Relaxed structures: amorphous Zn65Mg22Ga13 oxide

A learned potential made each cell by melting and quenching, and DFT then relaxed it at 0 K.

A cell of the glass, with its volume free (Ga6Mg11O52Zn32), relaxed in r2SCAN+rVV10:
101
Lattice="10.7866 0 0 0 10.7866 0 0 0 10.7866" pbc="T T T"
O 4.461 4.687 0.019
O 8.985 2.658 0.071
Zn 2.02 7.745 0.099
Mg 6.3 5.411 0.158
O 3.802 8.472 0.266
O 1.741 5.88 0.593
Zn 7.025 2.421 0.787
Ga -0.001 9.69 0.765
O 0.937 0.601 0.92
Zn 8.48 7.26 0.861
Zn 7.68 10.128 0.885
Zn 10.03 1.517 1.184
O 3.68 0.982 1.309
Zn 3.444 5.474 1.386
O 9.38 5.555 1.441
O 6.707 6.868 1.509
Zn 3.042 9.98 1.518
Zn 2.23 2.163 1.617
Zn 5.216 8.005 1.644
O 9.231 8.89 1.701
O 6.851 4.101 1.761
O 1.471 8.787 1.755
Zn 0.408 5.891 1.947
O 6.961 0.774 1.986
Zn 5.064 0.637 2.647
Zn 8.421 4.521 2.815
O 4.294 6.443 2.768
O 4.591 9.458 2.76
Zn 5.948 5.476 2.933
O 1.609 3.258 3.043
O 9.713 1.602 3.07
Zn 9.717 8.492 3.465
Zn 8.07 0.809 3.558
O 0.255 6.791 3.595
Zn 1.618 8.248 3.656
Ga 0.096 2.705 3.987
Zn 4.305 8.045 4.082
O 4.596 1.717 4.156
Zn 3.165 2.954 4.235
O 0.329 9.648 4.167
O 9.673 4.1 4.274
O 7.087 5.215 4.474
O 8.69 7.72 4.851
Zn 10.006 6.048 4.977
O 2.752 7.903 5.135
O 7.429 0.413 5.247
O 3.703 4.376 5.313
O 5.781 8.093 5.307
O 0.986 1.78 5.362
Ga 7.205 6.819 5.541
Ga 0.712 10.72 5.545
Zn 5.778 1.612 5.614
Mg 8.299 3.987 5.783
Mg 5.396 4.429 6.188
Zn 6.498 9.683 6.233
Mg 9.365 8.637 6.436
O 6.751 3.041 6.513
O 9.009 5.693 6.591
O 9.992 10.492 6.636
Mg 8.577 1.106 6.709
Zn 1.93 7.735 6.824
O 6.185 6.055 6.932
Zn 4.653 7.36 6.866
O 1.978 10.196 6.862
O 5.312 0.295 7.008
O 9.454 2.855 7.047
Zn 2.825 4.518 6.971
Zn 0.572 2.225 7.276
O 7.63 8.478 7.335
O 0.148 7.999 7.417
Ga 3.618 10.599 7.607
Mg 10.149 4.602 7.728
O 3.086 6.399 7.694
O 1.241 3.972 7.802
O 4.567 3.926 8.097
O 4.208 8.881 8.067
Mg 0.451 9.915 8.192
O 7.879 0.533 8.409
Mg 6.538 3.47 8.472
Mg 7.382 6.649 8.458
O 0.385 1.024 8.776
Zn 5.947 0.638 9.003
Zn 8.029 9.454 9.042
O 3.553 0.901 9.075
Zn 4.279 5.632 9.061
Zn 10.418 7.293 9.169
Zn 9.332 1.373 9.385
O 7.504 4.876 9.429
O 10.482 5.389 9.473
O 5.708 6.892 9.556
Ga 5.026 8.576 9.681
O 8.607 7.702 9.75
Mg 4.105 2.845 9.852
Zn 1.338 4.459 9.854
Mg 1.856 1.143 10.003
O 6.013 2.296 9.953
O 0.685 8.862 9.955
O 6.338 9.793 10.196
Zn 9.062 4.564 10.534
O 2.21 2.969 10.582
O 9.305 10.671 10.747

A cell of the glass, with its volume free (Ga6Mg11O51Zn31), relaxed in r2SCAN+rVV10:
99
Lattice="10.6344 0 0 0 10.6344 0 0 0 10.6344" pbc="T T T"
Ga 0.73 2.072 0.049
O 2.226 3.186 0.077
O 9.964 6.444 0.177
Mg 2.846 7.186 0.195
O 2.306 9.081 0.182
Ga 5.715 4.444 0.342
O 9.446 9.63 0.375
O 5.49 2.568 0.613
O 6.226 9.912 0.552
Zn 9.288 4.748 0.794
Zn 1.48 4.939 0.91
Zn 9.157 7.889 1.073
O 3.848 0.369 1.233
Zn 3.591 2.348 1.152
Zn 6.113 8.139 1.442
Mg 6.134 0.916 1.61
O 8.04 1.54 1.567
O 0.75 1.172 1.723
Zn 1.971 10.247 1.729
Zn 9.491 0.294 1.903
O 5.39 5.363 1.893
O 2.345 6.411 1.904
O 0.359 4.057 2.192
O 7.781 7.508 2.342
O 8.357 4.622 2.484
Zn 3.676 5.337 2.841
O 3.23 3.338 2.858
O 4.875 8.283 2.864
Zn 7.998 2.825 3.036
Mg 6.93 5.818 2.973
Zn 1.333 2.646 3.067
Zn 4.275 10.025 3.174
O 9.797 9.688 3.3
O 5.515 0.803 3.442
Zn 10.031 5.152 3.432
Zn 1.789 7.503 3.518
O 2.332 9.603 3.569
Zn 9.026 8.058 3.894
Zn 4.659 2.615 3.961
O 10.615 6.885 3.967
O 6.444 3.271 4.245
O 8.658 1.574 4.481
O 3.297 6.491 4.561
Zn 4.973 7.511 4.551
Zn 9.983 0.152 4.795
Zn 6.782 1.216 4.827
Zn 2.215 0.361 4.934
O 0.88 1.938 4.855
O 6.538 6.238 4.894
O 9.326 4.614 5.243
O 3.554 1.802 5.339
Mg 9.82 2.777 5.473
Zn 7.315 4.471 5.495
O 8.725 7.779 5.904
Mg 10.083 6.27 6.01
O 5.682 8.724 6.052
Zn 2.385 3.08 6.16
Ga 2.901 6.264 6.393
Ga 6.97 7.379 6.363
O 1.199 6.908 6.508
O 10.578 10.194 6.506
O 6.201 1.03 6.628
O 2.632 10.262 6.737
O 3.457 4.591 6.852
Zn 1.341 8.774 6.966
Zn 4.17 1.125 7.06
Zn 4.086 9.09 7.247
O 9.524 2.222 7.285
O 7.039 3.904 7.338
Zn 9.336 9.012 7.403
Zn 7.662 2.028 7.535
Zn 6.472 10.022 7.506
Mg 0.559 1.142 7.589
Zn 5.183 4.103 7.692
O 3.636 7.341 7.707
O 1.394 3.022 7.775
O 6.634 6.569 7.938
O 9.735 5.514 8.036
Mg 10.309 3.66 8.324
O 4.207 2.51 8.383
O 7.79 9.127 8.412
Mg 7.833 5.256 8.575
O 0.208 8.316 8.6
O 4.733 10.307 8.772
Mg 2.821 3.978 8.934
Zn 5.038 6.795 8.947
Ga 0.212 6.544 9.139
O 7.338 1.29 9.329
O 0.711 0.747 9.448
Zn 5.429 1.578 9.464
O 4.643 4.932 9.541
O 1.811 5.778 9.708
Zn 0.557 9.586 10.032
Mg 7.802 10.129 10.04
O 9.935 3.212 10.233
O 7.479 4.453 10.332
Mg 8.082 2.564 10.545
Ga 4.324 9.67 10.521
O 4.709 7.803 10.57

A cell of the glass, with its volume free (Ga6Mg10O50Zn31), relaxed in r2SCAN+rVV10:
97
Lattice="10.5457 0 0 0 10.5457 0 0 0 10.5457" pbc="T T T"
O 2.105 3.787 0.076
O 3.702 1.541 0.269
Zn 9.282 2.803 0.251
Zn 2.398 9.25 0.285
O 8.598 9.099 0.39
O 0.268 1.423 0.524
O 4.774 5.388 0.489
Zn 9.185 7.153 0.646
O 6.143 0.583 0.89
O 4.49 8.858 0.876
O 10.302 4.602 0.952
O 7.624 5.999 1.125
Mg 6.313 2.432 1.361
O 8.048 3.092 1.689
O 1.477 9.805 1.797
Mg 1.236 3.791 2.022
Mg 3.715 1.343 2.25
Ga 0.673 0.837 2.277
Zn 6.026 9.953 2.316
Mg 8.937 4.774 2.359
Zn 4.414 4.925 2.407
O 9.837 7.668 2.439
Zn 8.848 9.386 2.472
O 4.935 2.9 2.671
Mg 6.939 6.879 2.749
Zn 1.052 8.137 2.687
Zn 4.02 8.362 2.779
O 1.98 1.984 2.871
O 9.575 0.52 3.017
O 2.637 4.664 3.085
O 5.071 6.633 3.196
O 7.148 8.768 3.204
Zn 8.705 2.214 3.295
O 4.35 10.32 3.305
O 10.225 3.542 3.419
O 8.214 5.909 3.827
O 2.507 7.803 3.756
Zn 2.806 3.135 4.324
Zn 5.681 2.256 4.366
Mg 2.188 5.925 4.419
Zn 9.479 7.199 4.519
O 7.486 3.005 4.611
Zn 4.987 6.744 5.144
O 6.393 0.507 5.168
Zn 10.448 3.017 5.195
O 0.615 6.675 5.228
Mg 7.181 9.228 5.165
Zn 7.709 4.845 5.31
Zn 4.557 10.267 5.25
O 9.048 8.864 5.384
O 4.177 2.663 5.604
O 1.552 3.828 5.786
Zn 2.12 8.077 5.821
O 3.269 6.405 5.974
Zn 7.706 1.616 6.066
O 5.647 8.39 6.077
O 6.075 5.459 6.185
O 9.581 1.876 6.415
O 3.11 9.76 6.382
Zn 0.511 5.352 6.616
Mg 5.356 3.755 6.836
O 9.107 5.217 6.752
Zn 2.673 2.965 7.141
Zn 9.68 9.072 7.129
O 6.887 2.731 7.447
Mg 6.337 6.956 7.519
O 1.043 8.319 7.516
Zn 4.473 9.056 7.724
Zn 3.503 5.795 7.77
Zn 1.828 10.302 7.823
Zn 8.239 3.973 8.03
O 7.945 8.208 7.988
Ga 10.133 1.722 8.169
O 1.56 1.756 8.156
O 3.978 3.957 8.183
Zn 8.863 6.536 8.215
O 1.543 5.526 8.316
O 10.39 10.376 8.407
O 4.644 7.237 8.539
O 7.21 5.547 8.805
O 5.87 10.368 8.825
O 9.971 3.524 8.949
Ga 1.218 7.278 8.977
Zn 6.695 1.704 9.081
O 3.194 9.896 9.222
O 8.584 1.392 9.439
Zn 7.408 9.369 9.432
O 10.148 6.58 9.632
Ga 0.636 4.715 9.854
Zn 1.931 1.877 10.084
Mg 4.047 3.647 10.127
O 6.059 3.27 10.196
Ga 4.693 10.536 10.304
Zn 9.724 10.493 10.27
Ga 6.56 5.084 10.45
Zn 4.163 7.138 10.42
O 2.168 7.35 10.529

A cell of the glass, with its volume free (Ga6Mg11O51Zn31), relaxed in r2SCAN+rVV10:
99
Lattice="10.5417 0 0 0 10.5417 0 0 0 10.5417" pbc="T T T"
O 7.58 9.156 0.065
Zn 1.744 0.128 0.347
O 5.133 3.657 0.364
O 3.068 9.038 0.438
O 8.156 2.018 0.557
Zn 1.458 7.841 0.615
O 0.24 9.302 0.557
Zn 9.246 5.439 0.791
Zn 10.159 2.149 0.89
Zn 7.316 0.364 1.018
Mg 4.164 2.211 1.204
O 7.562 4.655 1.18
Zn 1.789 4.538 1.363
O 5.79 7.91 1.509
O 10.456 4.052 1.563
O 8.99 7.245 1.577
Zn 4.477 9.52 1.637
O 5.373 0.671 1.687
Mg 3.986 6.938 1.718
O 1.99 6.435 1.811
Zn 5.807 4.726 1.915
O 0.846 1.014 2.039
Ga 7.518 8.254 2.039
Zn 7.959 3.021 2.278
Zn 10.217 9.991 2.329
O 2.893 3.257 2.481
O 8.203 9.97 2.566
O 6.194 3.15 3.12
O 4.62 5.614 3.071
Zn 10.002 7.128 3.161
O 3.824 8.332 3.186
Zn 5.787 1.391 3.471
O 0.547 8.62 3.518
Zn 1.813 1.728 3.557
O 9.097 2.459 3.64
Mg 10.332 3.904 3.562
Zn 2.114 7.43 3.603
Ga 3.371 4.417 3.942
O 7.258 7.72 3.916
O 9.749 5.62 4.267
Mg 5.392 7.031 4.271
Zn 7.56 9.611 4.457
Zn 4.003 9.679 4.595
O 5.811 0.034 4.707
O 2.398 0.221 4.704
O 2.438 5.827 4.744
O 1.12 3.139 4.759
Zn 6.186 3.714 5.007
O 4.246 3.266 5.065
Zn 8.034 6.239 5.064
Zn 8.942 1.501 5.232
Mg 0.758 9.577 5.252
O 9.297 10.107 5.295
O 6.316 5.544 5.602
O 4.638 8.192 5.7
O 7.088 2.176 5.92
Zn 0.3 6.204 5.87
O 1.333 7.832 6.137
Zn 3.079 6.939 6.278
Ga 0.652 3.233 6.546
Ga 6.127 0.689 6.565
Mg 2.557 0.771 6.564
O 9.05 6.941 6.577
Zn 8.828 8.817 6.696
Zn 3.926 3.027 6.899
O 6.915 9.488 6.86
O 9.703 2.141 7.005
O 4.382 0.958 7.114
O 1.103 10.292 7.176
O 0.464 4.886 7.281
Ga 5.537 8.192 7.347
O 2.107 2.476 7.398
Mg 5.895 5.442 7.583
Zn 7.894 2.647 7.701
O 4.237 6.771 7.768
Zn 0.874 8.588 7.959
O 4.708 4.058 8.214
Zn 8.546 6.012 8.22
Zn 10.308 0.663 8.273
O 6.81 7.095 8.381
O 6.726 1.147 8.495
O 7.508 4.346 8.457
O 9.373 9.428 8.469
Mg 7.4 9.865 8.805
O 5.111 9.18 8.945
Mg 0.949 5.637 8.996
Zn 4.719 0.607 9.075
O 1.688 7.419 9.172
Mg 2.045 2.51 9.321
Mg 3.569 7.887 9.353
O 9.755 6.318 9.687
O 0.493 1.511 9.828
Ga 4.079 4.734 9.769
O 2.222 4.375 9.957
Zn 6.14 7.63 10.14
O 3.33 1.339 10.203
Zn 7.025 3.477 10.159
Zn 9.394 8.289 10.205
O 4.415 6.405 10.429

A cell of the glass, with its volume free (Ga6Mg10O50Zn31), relaxed in r2SCAN+rVV10:
97
Lattice="10.6101 0 0 0 10.6101 0 0 0 10.6101" pbc="T T T"
Ga 7.518 6.439 0
O 7.192 2.088 0.128
O 1.745 5.949 0.131
Zn 8.095 9.447 0.133
O 0.926 8.866 0.284
Zn 5.34 3.677 0.393
Zn 0.136 7.069 0.375
O 10.18 3.702 0.549
Zn 8.273 3.603 0.622
O 3.801 8.005 0.558
Zn 2.789 9.691 0.632
Zn 3.262 6.244 1.305
O 6.395 9.933 1.254
O 2.082 2.823 1.428
Ga 6.485 1.163 1.508
O 4.724 5.112 1.499
Mg 5.535 8.161 1.484
Mg 0.992 4.77 1.666
O 7.061 6.848 1.722
Zn 0.156 2.3 1.755
O 8.953 8.856 1.792
Zn 0.111 9.452 1.982
O 5.343 2.411 2.237
O 10.427 6.456 2.341
O 3.191 10.544 2.313
Zn 3.547 1.903 2.408
O 7.793 3.956 2.493
Zn 6.303 5.201 2.526
O 10.544 0.735 2.831
Mg 8.617 7.201 2.918
Zn 7.654 9.81 2.948
O 7.619 1.097 3.028
O 2.438 5.863 3.129
O 0.238 3.743 3.331
O 4.825 7.794 3.301
O 1.368 8.831 3.44
Mg 3.367 9.005 3.522
Zn 1.648 0.312 3.572
Ga 9.121 4.27 3.731
Ga 1.036 6.979 3.658
Mg 6.542 2.696 3.935
Zn 4.183 5.984 3.977
Zn 9.17 1.308 4.191
O 7.624 8.393 4.192
O 2.783 1.7 4.316
O 5.704 4.617 4.381
O 8.64 5.883 4.486
Mg 1.566 3.211 4.671
O 8.489 3.014 4.988
Zn 5.753 8.31 4.966
O 5.702 1.373 5.152
O 3.72 9.574 5.376
Ga 4.006 0.824 5.477
O 0.758 6.804 5.451
Zn 6.851 5.659 5.551
O 8.843 0.252 5.833
O 4.755 6.599 5.854
Zn 8.379 8.931 5.875
O 2.684 4.159 6
O 0.542 2.17 6.062
Mg 9.561 6.198 6.22
Zn 4.54 4.573 6.28
Zn 6.863 0.491 6.368
Zn 9.535 3.22 6.639
O 6.518 9.08 6.589
Zn 10.526 0.471 6.681
Zn 1.631 5.525 6.849
Zn 3.852 8.006 6.832
Zn 0.881 8.219 6.902
O 9.566 8.034 7.036
O 3.522 1.364 7.204
O 7.768 5.91 7.182
Zn 2.08 2.7 7.267
O 10.488 4.856 7.313
O 5.677 3.718 7.458
O 1.075 9.99 7.666
O 2.268 7.096 7.764
O 6.438 0.653 8.269
Zn 5.107 2.096 8.286
Zn 7.291 4.34 8.262
Mg 2.901 10.485 8.253
O 8.765 3.007 8.402
Zn 8.391 7.392 8.366
O 4.043 8.966 8.502
Zn 5.94 9.327 8.49
O 1.474 3.131 8.987
Mg 8.02 1.375 9.157
Zn 10.385 4.097 9.19
Zn 2.82 7.391 9.572
Mg 0.408 10.189 9.561
O 9.17 10.539 9.636
O 7.034 8.066 9.661
O 9.254 6.444 9.941
O 2.167 0.493 9.989
O 4.287 2.475 9.997
O 6.93 4.754 10.19
Ga 2.487 2.341 10.274

A cell of the glass, with its volume free (Ga8Mg10O53Zn31), relaxed in r2SCAN+rVV10:
102
Lattice="10.706 0 0 0 10.706 0 0 0 10.706" pbc="T T T"
O 4.304 5.34 0.026
Zn 6.58 2.699 0.057
O 9.729 3.49 0.07
Zn 3.87 3.453 0.276
O 1.312 5.896 0.498
Zn 5.697 7.983 0.528
O 3.66 8.128 0.519
O 9.803 10.525 0.492
O 2.12 2.677 0.617
Ga 3.048 6.393 0.8
Zn 9.52 1.628 1.046
O 7.321 8.908 0.998
Zn 0.643 3.971 1.168
O 4.896 0.223 1.294
O 1.792 10.371 1.312
O 9.995 7.63 1.428
O 7.588 1.593 1.464
O 5.431 3.338 1.507
O 7.973 5.442 1.633
Zn 0.12 9.353 1.703
Zn 3.526 9.63 1.81
Zn 5.997 5.058 2.001
Zn 6.752 10.485 1.989
Ga 1.726 1.317 2.172
O 5.768 6.964 2.249
Mg 7.986 7.513 2.256
O 0.094 2.116 2.438
Mg 0.775 6.584 2.384
Zn 4.808 1.784 2.485
O 2.87 6.173 2.683
O 0.185 4.828 2.952
O 3.043 2.411 3.062
Zn 7.59 2.317 3.281
Zn 8.961 5.077 3.357
Zn 2.881 4.389 3.577
Ga 4.461 6.821 3.583
O 0.819 8.153 3.564
O 3.748 8.747 3.591
O 6.818 9.54 3.647
O 4.833 4.882 3.81
O 1.739 0.289 3.967
O 5.873 1.936 4.087
Mg 0.111 3.171 4.142
O 8.49 6.812 4.099
O 8.75 3.373 4.325
Ga 2.106 9.183 4.366
Mg 10.092 7.675 4.832
Zn 5.336 9.117 4.812
Zn 2.764 1.803 4.871
Zn 5.473 3.688 5.022
O 1.874 3.752 5.108
Zn 7.841 9.927 5.187
Zn 0.216 0.104 5.33
O 5.195 7.141 5.279
O 9.679 9.461 5.348
Mg 7.164 6.771 5.62
O 0.014 1.913 5.778
Zn 5.862 1.092 5.927
O 7.818 0.915 6.083
Mg 8.902 2.559 6.188
O 1.769 9.396 6.179
O 5.143 10.128 6.401
O 3.178 1.413 6.627
O 7.322 8.429 6.612
O 5.727 2.888 6.668
O 2.247 6.223 6.66
Ga 1.629 4.543 6.824
O 7.857 5.332 6.771
O 10.287 7.193 6.791
Zn 4.118 6.626 6.907
Zn 1.361 1.854 7.183
Zn 9.127 8.731 7.215
Zn 3.352 10.219 7.181
O 10.53 4.257 7.353
Mg 1.436 7.836 7.361
Ga 9.443 5.748 7.581
Zn 6.946 3.954 7.796
O 4.977 5.112 7.819
Zn 4.2 3.1 7.868
O 3.814 8.293 7.943
Mg 5.885 8.866 7.944
Zn 7.809 0.683 8.049
O 8.35 2.574 8.144
O 2.322 3.432 8.172
O 9.146 9.978 8.596
O 0.504 1.362 8.863
Zn 10.098 2.964 8.897
O 3.178 0.052 9.219
O 0.989 8.491 9.236
O 6.489 10.423 9.151
Ga 5.569 5.748 9.41
O 9.378 6.102 9.431
O 6.15 7.45 9.446
Mg 0.115 10.28 9.51
O 4.912 2.4 9.645
Zn 2.898 8.846 9.582
Zn 2.236 1.691 9.672
O 6.958 4.457 9.832
Mg 4.921 0.481 9.98
Zn 8.126 9.679 10.208
Zn 0.019 7.196 10.335
Ga 8.565 4.981 10.654
